Relaxed surfaces of Ni2MnSn (Fm-3m)

Miller indices refer to the conventional cell with roughly a = 6.1 Å. A slab's termination, or an adsorbate's site, needn't be the most stable one. Unless it was free, the lattice is the bulk crystal's, which may come from another functional.

A (110) slab (4 Mn, 8 Ni and 4 Sn atoms, net moment 17.7 μB), relaxed in RPBE:
16
Lattice="4.3285 0 0 0 6.1214 0 0 0 20.7727" pbc="T T F"
Sn 0 3.061 6.841
Mn 0 0 7.156
Ni 2.164 1.641 7.343
Ni 2.164 4.481 7.343
Ni 0 1.62 9.19
Ni 0 4.501 9.19
Sn 2.164 0 9.338
Mn 2.164 3.061 9.417
Mn 0 0 11.356
Sn 0 3.061 11.434
Ni 2.164 1.44 11.583
Ni 2.164 4.681 11.583
Ni 0 1.42 13.43
Ni 0 4.701 13.43
Mn 2.164 3.061 13.617
Sn 2.164 0 13.932

A (110) slab with H added as an adsorbate (1 H, 8 Mn, 16 Ni and 8 Sn atoms, net moment 36.2 μB), relaxed in RPBE with the first 16 atoms held:
33
Lattice="4.3285 6.1214 0 -4.3285 6.1214 0 0 0 20.7727" pbc="T T F"
Sn 0 3.061 5.591
Sn 0 9.182 5.591
Mn 0 0 5.906
Mn 0 6.121 5.906
Ni -2.164 4.481 6.093
Ni 2.164 4.481 6.093
Ni -2.164 7.762 6.093
Ni 2.164 7.762 6.093
Ni 0 1.62 7.94
Ni 0 4.501 7.94
Ni 0 7.742 7.94
Ni 0 10.623 7.94
Sn -2.164 6.121 8.088
Sn 2.164 6.121 8.088
Mn -2.164 3.061 8.167
Mn 2.164 3.061 8.167
Mn 0 0.032 10.149
Sn 0 3.061 10.135
Mn 0 6.09 10.149
Sn 0 9.182 10.206
Ni -2.172 4.663 10.331
Ni 2.172 4.663 10.331
Ni -2.157 7.58 10.331
Ni 2.157 7.58 10.331
Ni 0 7.52 12.194
Ni 0 10.845 12.194
Ni 0 1.564 12.253
Ni 0 4.558 12.253
Mn -2.131 9.182 12.414
Mn 2.131 9.182 12.414
Sn -2.164 6.122 12.648
Sn 2.164 6.122 12.648
H 0 3.061 13.111

A (110) slab with CO added as an adsorbate (1 C, 8 Mn, 16 Ni, 1 O and 8 Sn atoms, net moment 35.9 μB), relaxed in RPBE with the first 16 atoms held:
34
Lattice="4.3285 6.1214 0 -4.3285 6.1214 0 0 0 20.7727" pbc="T T F"
Sn 0 3.061 5.591
Sn 0 9.182 5.591
Mn 0 0 5.906
Mn 0 6.121 5.906
Ni -2.164 4.481 6.093
Ni 2.164 4.481 6.093
Ni -2.164 7.762 6.093
Ni 2.164 7.762 6.093
Ni 0 1.62 7.94
Ni 0 4.501 7.94
Ni 0 7.742 7.94
Ni 0 10.623 7.94
Sn -2.164 6.121 8.088
Sn 2.164 6.121 8.088
Mn -2.164 3.061 8.167
Mn 2.164 3.061 8.167
Sn 0 3.061 10.127
Mn 0 0.05 10.153
Mn 0 6.071 10.153
Sn 0 9.182 10.191
Ni -2.173 4.664 10.343
Ni 2.173 4.664 10.343
Ni -2.156 7.579 10.343
Ni 2.156 7.579 10.343
Ni 0 7.497 12.182
Ni 0 10.867 12.182
Ni 0 1.708 12.36
Ni 0 4.413 12.36
Mn -2.032 9.182 12.411
Mn 2.032 9.182 12.411
Sn -2.164 6.121 12.649
Sn 2.164 6.121 12.649
C 0 3.061 13.728
O 0 3.06 14.919

A (110) slab (8 Mn, 16 Ni and 8 Sn atoms, net moment 36.3 μB), relaxed in RPBE with the first 16 atoms held:
32
Lattice="4.3285 6.1214 0 -4.3285 6.1214 0 0 0 20.7727" pbc="T T F"
Sn 0 3.061 5.591
Sn 0 9.182 5.591
Mn 0 0 5.906
Mn 0 6.121 5.906
Ni -2.164 4.481 6.093
Ni 2.164 4.481 6.093
Ni -2.164 7.762 6.093
Ni 2.164 7.762 6.093
Ni 0 1.62 7.94
Ni 0 4.501 7.94
Ni 0 7.742 7.94
Ni 0 10.623 7.94
Sn -2.164 6.121 8.088
Sn 2.164 6.121 8.088
Mn -2.164 3.061 8.167
Mn 2.164 3.061 8.167
Mn 0 0 10.107
Mn 0 6.121 10.107
Sn 0 3.061 10.188
Sn 0 9.182 10.188
Ni -2.165 4.684 10.335
Ni 2.165 4.684 10.335
Ni -2.163 7.559 10.335
Ni 2.163 7.559 10.335
Ni 0 1.412 12.184
Ni 0 4.709 12.184
Ni 0 7.538 12.184
Ni 0 10.826 12.184
Mn -2.161 3.061 12.37
Mn 2.161 3.061 12.37
Sn -2.164 6.121 12.694
Sn 2.164 6.121 12.694
